Relaxed surfaces of Ta2Si (I4/mcm)

Miller indices refer to the conventional cell with roughly a = 6.2 Å, c = 5.0 Å. A slab's termination, or an adsorbate's site, needn't be the most stable one. Unless it was free, the lattice is the bulk crystal's, which may come from another functional.

A (101) slab (8 Si and 16 Ta atoms), relaxed in r2SCAN:
24
Lattice="5.0395 0 0 -1.2641 4.8784 0 0 0 29.2483" pbc="T T F"
Si -0.611 4.347 7.597
Ta 0.729 2.031 7.675
Ta 3.175 0.186 8.199
Ta 3.184 2.708 9.345
Si 0.649 3.44 9.762
Ta 0.617 0.803 10.06
Ta 3.213 0.169 11.364
Si 1.914 2.429 11.67
Ta -0.608 3.11 12.041
Ta 0.645 0.783 13.308
Si 3.165 1.46 13.654
Ta 1.868 3.723 13.971
Ta -0.587 3.086 15.277
Si 4.42 0.471 15.594
Ta 1.9 1.148 15.94
Ta 1.889 3.699 17.208
Si -0.634 4.38 17.578
Ta 4.371 1.762 17.884
Ta 1.928 1.127 19.188
Si 0.632 3.369 19.486
Ta 3.136 4.101 19.903
Ta 4.41 1.744 21.049
Ta 0.552 4.778 21.573
Si 1.892 2.462 21.651

A (112) slab (10 Si and 20 Ta atoms), relaxed in r2SCAN:
30
Lattice="5.0395 0 0 0 8.7239 0 0 0 25.0681" pbc="T T F"
Ta 0.613 2.181 7.89
Si 1.968 4.385 7.969
Si 1.968 8.701 7.969
Ta 4.535 5.13 8.327
Ta 4.535 7.955 8.327
Ta 3.151 2.181 8.893
Ta 1.884 6.543 9.483
Ta 0.648 0.724 10.341
Ta 0.648 3.638 10.341
Si 3.142 4.374 10.354
Si 3.142 8.712 10.354
Ta 4.48 6.543 11.049
Ta 3.141 2.181 11.849
Si 4.424 4.375 12.534
Ta 1.905 5.142 12.534
Ta 1.905 7.944 12.534
Si 4.424 8.711 12.534
Ta 0.668 2.181 13.219
Ta 4.369 6.543 14.019
Ta 3.161 0.724 14.727
Ta 3.161 3.638 14.727
Si 0.667 4.374 14.714
Si 0.667 8.712 14.714
Ta 1.925 6.543 15.585
Ta 0.658 2.181 16.175
Ta 4.313 5.13 16.741
Ta 4.313 7.955 16.741
Si 1.841 4.385 17.099
Si 1.841 8.701 17.099
Ta 3.196 2.181 17.178

A (110) slab (8 Si and 16 Ta atoms), relaxed in r2SCAN with the first 12 atoms held:
24
Lattice="5.0395 0 0 -2.5114 4.3692 0 0 0 30.9205" pbc="T T F"
Ta -0.624 3.277 11.812
Si 0.632 1.092 12.566
Si 1.896 3.277 12.566
Ta 3.152 1.092 13.319
Ta 0.612 2.562 14.747
Ta -1.859 3.992 14.747
Ta 3.152 1.092 16.174
Si 0.632 1.092 16.928
Si 1.896 3.277 16.928
Ta -0.624 3.277 17.681
Ta 4.387 0.377 19.109
Ta 1.916 1.807 19.109
Ta 3.152 1.092 7.817
Si 0.632 1.092 8.026
Si 1.896 3.277 8.026
Ta -0.624 3.277 9.045
Ta 4.392 0.374 10.348
Ta 1.911 1.81 10.348
Ta -0.624 3.277 20.542
Si 0.632 1.092 21.27
Si 1.896 3.277 21.27
Ta 3.152 1.092 22.234
Ta 0.591 2.574 23.321
Ta -1.838 3.98 23.321

A (211) slab (10 Si and 20 Ta atoms), relaxed in r2SCAN:
30
Lattice="5.0395 0 0 -1.2473 7.8727 0 0 0 25.7936" pbc="T T F"
Si 1.927 5.203 7.358
Ta 0.708 0.822 7.907
Ta 3.151 2.911 8.143
Ta -0.66 5.64 8.174
Si 0.639 3.368 8.349
Ta 1.924 7.539 8.485
Si 4.374 1.53 9.909
Ta 1.896 5.078 10.058
Ta 1.826 1.997 10.456
Ta -0.657 7.132 10.467
Ta 4.402 3.966 10.816
Si 1.874 7.578 11.091
Si 0.644 5.729 12.308
Ta 4.446 1.506 12.51
Ta 1.883 3.488 12.859
Ta 3.156 6.179 12.935
Ta 1.841 0.288 13.283
Si 4.395 3.938 13.485
Si 3.166 2.089 14.703
Ta 0.638 5.701 14.978
Ta 0.657 2.535 15.327
Ta 3.213 7.67 15.337
Ta 3.143 4.589 15.736
Si 1.912 0.265 15.884
Ta 3.116 2.128 17.309
Si -0.639 6.299 17.444
Ta 0.66 4.028 17.62
Ta 1.889 6.756 17.651
Ta 0.54 0.973 17.886
Si 3.112 4.464 18.435

A (111) slab (28 Si and 56 Ta atoms), relaxed in r2SCAN:
84
Lattice="8.7239 0 0 0 13.3429 0 0 0 26.4516" pbc="T T F"
Ta 0.895 9.22 7.684
Ta 3.467 9.22 7.684
Si 0.009 6.703 8.089
Si 4.353 6.703 8.089
Ta 2.181 11.852 8.142
Si 0.024 13.303 8.167
Si 4.338 13.303 8.167
Ta 6.543 5.375 8.4
Ta 6.543 8.214 8.583
Ta 2.181 1.435 8.68
Ta 5.035 10.979 9.131
Ta 8.051 10.979 9.131
Ta 0.714 4.407 9.157
Ta 3.648 4.407 9.157
Ta 2.181 7.106 9.522
Ta 6.543 0.325 9.646
Si 4.446 1.945 9.703
Si 8.64 1.945 9.703
Si 0.018 8.569 9.96
Si 4.344 8.569 9.96
Ta 6.543 3.373 10.233
Ta 2.181 10.072 10.249
Ta 5.104 6.217 10.723
Ta 7.981 6.217 10.723
Ta 0.774 12.936 10.748
Ta 3.588 12.936 10.748
Ta 2.181 2.328 11.301
Ta 6.543 9.06 11.321
Si 0.017 3.808 11.586
Si 4.345 3.808 11.586
Si 0.001 10.52 11.596
Si 4.361 10.52 11.596
Ta 2.181 5.3 11.78
Ta 6.543 11.988 11.804
Ta 5.116 1.443 12.371
Ta 7.97 1.443 12.371
Ta 0.768 8.126 12.419
Ta 3.594 8.126 12.419
Ta 6.543 4.284 12.982
Ta 2.181 10.986 13.002
Si 0.009 5.73 13.219
Si 4.353 5.73 13.219
Si 4.371 12.425 13.233
Si 8.715 12.425 13.233
Ta 6.543 7.17 13.449
Ta 2.181 0.528 13.47
Ta 5.13 10.029 14.032
Ta 7.955 10.029 14.032
Ta 0.754 3.369 14.08
Ta 3.608 3.369 14.08
Ta 2.181 6.167 14.647
Ta 6.543 12.855 14.672
Si 4.379 1.004 14.866
Si 8.707 1.004 14.866
Si 4.363 7.636 14.856
Si 8.723 7.636 14.856
Ta 2.181 9.096 15.131
Ta 6.543 2.484 15.151
Ta 5.136 5.219 15.704
Ta 7.95 5.219 15.704
Ta 0.742 11.938 15.729
Ta 3.62 11.938 15.729
Ta 2.181 1.439 16.218
Ta 6.543 8.084 16.203
Si 4.38 9.586 16.491
Si 8.706 9.586 16.491
Si 0.084 2.868 16.749
Si 4.278 2.868 16.749
Ta 2.181 4.487 16.806
Ta 6.543 11.049 16.93
Ta 5.076 0.406 17.294
Ta 8.01 0.406 17.294
Ta 0.673 7.176 17.321
Ta 3.689 7.176 17.321
Ta 6.543 3.377 17.772
Ta 2.181 9.941 17.868
Ta 2.181 12.781 18.052
Si 4.385 4.852 18.285
Si 8.7 4.852 18.285
Ta 6.543 6.303 18.309
Si 4.371 11.452 18.363
Si 8.715 11.452 18.363
Ta 5.257 8.935 18.768
Ta 7.829 8.935 18.768

A (312) slab (14 Si and 28 Ta atoms), relaxed in r2SCAN:
42
Lattice="5.0395 0 0 0.0168 12.3477 0 0 0 25.7042" pbc="T T F"
Si 3.197 10.002 7.358
Ta 3.034 0.103 8.127
Ta 0.586 10.531 8.167
Ta 4.414 7.929 8.591
Si 1.907 8.399 8.727
Si 4.401 2.341 8.802
Ta 1.951 5.817 8.756
Ta 1.901 2.905 9.507
Ta 4.42 4.851 9.544
Ta 0.63 0.254 9.92
Ta 3.152 10.47 10.024
Si 3.157 0.793 10.545
Si 0.615 6.952 10.592
Ta 0.623 9.516 11.002
Ta 3.106 7.544 11.063
Ta 4.433 2.832 11.538
Ta 1.859 4.831 11.541
Si 4.38 5.424 12.094
Si 1.89 11.567 12.071
Ta 1.826 1.802 12.549
Ta 4.403 12.097 12.606
Ta 3.165 9.486 13.098
Ta 0.685 7.433 13.155
Si 3.171 3.812 13.61
Si 0.639 10.015 13.633
Ta 0.652 4.404 14.163
Ta 3.118 6.403 14.166
Ta 4.445 1.691 14.641
Ta 1.905 12.067 14.703
Si 1.896 2.283 15.112
Si 4.394 8.442 15.159
Ta 4.416 11.113 15.68
Ta 1.881 8.981 15.784
Ta 3.131 4.384 16.161
Ta 0.61 6.33 16.197
Ta 0.56 3.418 16.948
Si 3.15 6.894 16.902
Si 0.605 0.836 16.977
Ta 3.137 1.307 17.113
Ta 1.942 11.051 17.538
Ta 4.517 9.132 17.577
Si 4.37 11.58 18.346

A (332) slab (18 Si and 36 Ta atoms), relaxed in r2SCAN:
54
Lattice="8.7239 0 0 0 8.7385 0 0 0 25.0253" pbc="T T F"
Si 4.372 3.364 7.377
Si 8.714 3.364 7.377
Ta 6.543 1.861 7.638
Ta 6.543 4.789 7.605
Ta 5.264 7.549 7.659
Ta 7.822 7.549 7.659
Si 0.118 1.104 8.482
Si 4.244 1.104 8.482
Ta 2.181 2.72 8.808
Ta 0.687 5.454 8.763
Ta 3.675 5.454 8.763
Ta 2.181 8.246 8.764
Ta 6.543 0.42 9.997
Ta 5.133 3.213 9.973
Ta 7.953 3.213 9.973
Ta 6.543 6.118 10.004
Si 4.374 7.661 10.027
Si 8.711 7.661 10.027
Ta 0.758 1.103 11.208
Ta 3.604 1.103 11.208
Ta 2.181 3.957 11.214
Si 0.004 5.434 11.279
Si 4.358 5.434 11.279
Ta 2.181 6.927 11.299
Ta 6.543 1.788 12.462
Si 4.372 3.261 12.513
Si 8.714 3.261 12.513
Ta 5.126 7.63 12.513
Ta 7.96 7.63 12.513
Ta 6.543 4.734 12.564
Si 0.004 1.088 13.746
Si 4.358 1.088 13.746
Ta 2.181 8.334 13.726
Ta 2.181 2.565 13.812
Ta 0.758 5.42 13.818
Ta 3.604 5.42 13.818
Ta 6.543 0.404 15.022
Ta 6.543 6.102 15.029
Si 4.374 7.6 14.998
Si 8.711 7.6 14.998
Ta 5.133 3.31 15.053
Ta 7.953 3.31 15.053
Ta 2.181 3.803 16.217
Ta 0.687 1.068 16.262
Ta 3.675 1.068 16.262
Ta 2.181 7.015 16.262
Si 0.118 5.418 16.543
Si 4.244 5.418 16.543
Ta 6.543 1.733 17.421
Ta 6.543 4.662 17.388
Ta 5.264 7.712 17.366
Ta 7.822 7.712 17.366
Si 4.372 3.158 17.648
Si 8.714 3.158 17.648

A (001) slab (20 Si and 40 Ta atoms), relaxed in r2SCAN:
60
Lattice="6.1687 0 0 0 12.3374 0 0 0 27.5199" pbc="T T F"
Si 3.072 3.117 7.574
Si 0.002 12.309 7.569
Ta 4.077 0.978 8.772
Ta 0.979 2.116 8.787
Ta 5.147 4.12 8.783
Ta 2.121 5.214 8.834
Ta 4.088 7.195 8.83
Ta 0.994 8.241 8.838
Ta 5.188 10.215 8.814
Ta 2.074 11.303 8.788
Si 6.16 6.173 9.928
Si 3.078 9.246 9.932
Si 3.09 3.092 9.982
Si 0.006 12.324 9.975
Ta 2.075 1.013 11.219
Ta 5.16 2.066 11.219
Ta 1.028 4.114 11.243
Ta 4.103 5.156 11.238
Ta 2.055 7.188 11.241
Ta 5.144 8.228 11.244
Ta 1.02 10.265 11.235
Ta 4.115 11.307 11.242
Si 0.007 0 12.501
Si 3.091 3.082 12.504
Si 6.163 6.168 12.502
Si 3.082 9.252 12.497
Ta 4.091 0.998 13.756
Ta 1 2.082 13.752
Ta 5.169 4.087 13.768
Ta 2.078 5.171 13.764
Ta 4.077 7.171 13.763
Ta 1.002 8.258 13.762
Ta 5.167 10.249 13.758
Ta 2.092 11.335 13.757
Si 0.005 0 15.018
Si 3.078 3.086 15.016
Si 6.162 6.169 15.019
Si 3.087 9.254 15.023
Ta 2.066 1.013 16.281
Ta 5.141 2.054 16.277
Ta 1.009 4.103 16.301
Ta 4.094 5.156 16.301
Ta 2.054 7.199 16.278
Ta 5.148 8.241 16.285
Ta 1.025 10.278 16.276
Ta 4.114 11.318 16.278
Si 3.078 3.077 17.538
Si 6.162 6.182 17.545
Si 3.091 9.26 17.588
Si 0.008 12.333 17.592
Ta 4.047 0.955 18.686
Ta 1.022 2.048 18.737
Ta 5.19 4.053 18.733
Ta 2.091 5.191 18.748
Ta 4.095 7.203 18.732
Ta 0.981 8.291 18.706
Ta 5.175 10.266 18.682
Ta 2.081 11.311 18.69
Si 3.097 3.052 19.946
Si 6.167 6.197 19.951

A (103) slab (28 Si and 56 Ta atoms), relaxed in r2SCAN:
84
Lattice="6.1687 0 0 0 19.1823 0 0 0 26.2634" pbc="T T F"
Si 6.121 18.131 7.533
Ta 2.275 4.506 8.004
Ta 5.39 13.953 7.973
Si 3.002 1.985 8.201
Si 6.165 11.46 8.168
Ta 1.084 15.935 8.23
Ta 4.145 6.418 8.281
Ta 4.047 16.84 8.517
Ta 1 7.224 8.559
Si 6.116 4.902 8.939
Si 3.073 14.467 8.909
Ta 5.168 9.169 9.018
Ta 2.058 18.811 8.963
Ta 5.067 0.644 9.184
Ta 2.067 10.219 9.27
Ta 4.08 12.155 9.745
Ta 0.941 2.603 9.787
Ta 4.109 3.643 9.944
Si 3.064 7.958 9.924
Ta 1.049 13.18 9.904
Si 6.139 17.546 9.899
Ta 5.161 15.163 10.529
Ta 2.048 5.586 10.589
Si 3.06 1.344 10.678
Si 0.002 10.897 10.67
Ta 2.068 16.214 10.809
Ta 5.159 6.63 10.856
Ta 1.011 8.586 11.393
Ta 4.078 18.186 11.36
Si 6.144 4.306 11.515
Si 3.081 13.887 11.463
Ta 1 0.013 11.663
Ta 4.119 9.584 11.695
Ta 5.141 1.97 12.178
Ta 2.086 11.542 12.159
Si 6.157 16.85 12.318
Ta 2.058 2.995 12.448
Si 3.087 7.263 12.354
Ta 5.166 12.575 12.414
Ta 4.081 4.921 12.991
Ta 1.008 14.506 12.95
Si 3.075 0.651 13.132
Si 0.024 10.242 13.132
Ta 1.008 5.978 13.313
Ta 4.081 15.563 13.273
Ta 5.166 7.909 13.85
Ta 2.058 17.489 13.815
Si 6.157 3.634 13.946
Si 3.087 13.221 13.91
Ta 2.086 8.942 14.104
Ta 5.141 18.514 14.085
Ta 1 1.289 14.601
Ta 4.119 10.9 14.568
Si 6.144 16.178 14.749
Si 3.081 6.597 14.8
Ta 4.078 2.298 14.904
Ta 1.011 11.898 14.871
Ta 5.159 13.854 15.407
Ta 2.068 4.27 15.454
Si 0.002 9.588 15.593
Si 3.06 19.14 15.586
Ta 5.161 5.321 15.734
Ta 2.048 14.898 15.675
Si 3.064 12.526 16.34
Ta 4.109 16.841 16.319
Si 6.139 2.938 16.365
Ta 1.049 7.305 16.359
Ta 4.08 8.329 16.519
Ta 0.941 17.882 16.476
Ta 2.067 10.266 16.994
Ta 5.067 0.658 17.079
Ta 5.168 11.316 17.245
Ta 2.058 1.674 17.3
Si 6.116 15.582 17.324
Si 3.073 6.017 17.354
Ta 4.047 3.644 17.747
Ta 1 13.26 17.704
Ta 1.084 4.549 18.033
Ta 4.145 14.066 17.982
Si 6.165 9.024 18.096
Si 3.002 18.499 18.063
Ta 5.39 6.531 18.29
Ta 2.275 15.979 18.259
Si 6.121 2.354 18.731

A (321) slab (14 Si and 28 Ta atoms), relaxed in r2SCAN with the first 15 atoms held:
42
Lattice="5.0395 0 0 1.2809 11.7618 0 0 0 26.1025" pbc="T T F"
Ta 4.387 2.777 11.221
Si 3.16 8.307 11.361
Ta 4.416 5.999 11.471
Ta 5.68 8.587 12.061
Si 1.896 6.279 12.171
Ta 4.428 0.047 12.311
Ta 3.14 10.481 12.841
Si 0.632 4.25 12.981
Ta 1.888 1.941 13.091
Ta 3.152 4.529 13.681
Si 4.407 2.221 13.791
Ta 3.181 7.751 13.931
Ta 5.651 6.424 14.462
Si 3.143 0.192 14.602
Ta 5.68 9.646 14.712
Ta 0.712 0.458 7.624
Si 1.937 4.68 8.039
Ta 4.363 10.992 8.122
Ta 3.138 2.247 8.337
Si 0.622 2.729 8.774
Ta 4.4 5.025 8.918
Ta 4.519 8.129 9.217
Ta 1.933 6.767 9.596
Ta 1.924 10.003 9.657
Si 4.448 0.599 9.788
Ta 1.89 0.917 10.472
Si 4.433 10.34 10.553
Ta 1.92 4.066 10.675
Ta 0.637 0.486 15.298
Si 3.146 9.923 15.355
Ta 0.605 3.718 15.629
Ta 3.093 2.374 16.088
Ta 3.148 5.521 16.292
Si 1.905 7.858 16.365
Ta 4.422 8.258 16.782
Ta 4.402 11.402 17.128
Si 5.628 5.944 17.185
Ta 1.841 10.171 17.51
Ta 0.596 1.434 17.854
Si 4.338 3.806 18.098
Ta 1.829 3.897 18.182
Si 3.071 1.66 18.706

A (310) slab (12 Si and 24 Ta atoms), relaxed in r2SCAN:
36
Lattice="5.0479 0 0 -2.524 9.7536 0 0 0 25.3277" pbc="T T F"
Si 1.189 1.994 7.647
Si 3.859 1.994 7.647
Ta 2.524 6.288 7.611
Ta 2.524 9.33 7.699
Ta 0 4.307 8.191
Ta 0 7.481 8.228
Ta 2.524 0.34 9.221
Ta 2.524 3.531 9.355
Si -1.273 5.836 9.813
Si 1.273 5.836 9.813
Ta 0 1.675 10.049
Ta 2.524 8.125 10.04
Ta 0 4.162 11.368
Ta 0 7.479 11.409
Si 1.28 0.036 11.635
Si 3.768 0.036 11.635
Ta 2.524 2.342 11.955
Ta 2.524 5.517 12.085
Ta 2.524 8.138 13.243
Ta 0 1.559 13.373
Si 1.244 3.865 13.693
Si 3.804 3.865 13.693
Ta 0 6.176 13.919
Ta 0 9.493 13.959
Ta 2.524 2.226 15.279
Ta 2.524 5.53 15.287
Si -1.273 7.819 15.514
Si 1.273 7.819 15.514
Ta 0 0.37 15.973
Ta 0 3.561 16.107
Ta 0 6.174 17.099
Ta 0 9.348 17.137
Ta 2.524 4.325 17.629
Si 1.335 1.908 17.681
Si 3.713 1.908 17.681
Ta 2.524 7.367 17.717

A (321) slab (28 Si and 56 Ta atoms), relaxed in r2SCAN:
84
Lattice="5.0395 0 0 -2.4777 23.5236 0 0 0 26.7727" pbc="T T F"
Ta 0.682 0.41 7.646
Si 1.921 4.639 8.02
Si 3.249 16.639 8.097
Ta 0.589 22.745 8.171
Ta 3.14 2.208 8.339
Ta -0.549 14.409 8.577
Si 1.983 14.512 8.672
Si 0.627 2.689 8.768
Ta 4.376 4.963 8.891
Ta 0.684 16.88 8.962
Ta -0.547 7.991 9.24
Ta 0.717 19.923 9.299
Si 0.675 12.322 9.497
Ta 1.911 6.729 9.571
Ta -1.851 18.623 9.704
Ta -1.843 21.774 9.721
Si 4.441 0.591 9.825
Ta 1.857 9.98 9.908
Si -0.667 10.377 10.252
Ta 3.159 12.741 10.417
Ta 1.888 0.913 10.499
Si 0.662 22.118 10.609
Ta 1.913 4.046 10.671
Ta 3.217 15.91 10.709
Ta 0.668 14.535 11.124
Ta 4.398 2.781 11.2
Si 3.113 8.284 11.343
Ta 4.385 5.957 11.445
Ta 0.616 17.785 11.527
Si -0.632 20.107 11.466
Ta 0.567 8.64 11.984
Si 1.871 6.27 12.139
Ta 1.887 20.394 12.14
Ta 0.648 11.756 12.161
Si -1.894 18.066 12.27
Ta 4.44 0.042 12.364
Ta 3.117 10.489 12.739
Ta -0.628 22.269 12.886
Si 0.636 4.238 12.979
Ta 3.181 13.705 13.012
Si 1.899 16.026 13.027
Ta 1.888 1.949 13.109
Ta 3.152 4.522 13.664
Si 0.662 13.968 13.746
Si 4.403 2.233 13.793
Ta -0.619 16.289 13.761
Ta 3.19 7.726 13.887
Ta -0.556 19.505 14.033
Ta 0.6 6.429 14.408
Si -0.584 11.928 14.503
Si 3.168 0.201 14.634
Ta 0.675 9.601 14.632
Ta 1.913 18.238 14.612
Ta 1.994 21.354 14.789
Ta 1.946 12.209 15.246
Ta 0.654 0.513 15.327
Si 3.194 9.887 15.307
Si -0.551 21.71 15.429
Ta 0.641 3.69 15.572
Ta 1.894 15.459 15.649
Ta 3.127 2.425 16.101
Ta -0.655 14.084 16.063
Si 1.899 7.876 16.164
Ta 3.152 5.558 16.274
Ta -0.597 17.253 16.356
Si -1.811 19.617 16.521
Si 0.598 5.88 16.947
Ta 0.705 20.014 16.865
Ta -0.635 8.22 17.052
Ta -0.626 11.371 17.069
Ta 0.651 23.265 17.202
Si 1.887 17.672 17.276
Ta 1.845 10.071 17.474
Ta -1.931 22.004 17.532
Ta 1.878 13.114 17.811
Ta 0.663 1.508 17.882
Si 4.413 3.781 18.005
Si 0.579 15.483 18.101
Ta 3.111 15.585 18.196
Ta 1.9 4.263 18.434
Ta 1.973 7.249 18.601
Si -0.687 13.355 18.676
Si 3.118 1.831 18.753
Ta 4.357 6.061 19.127
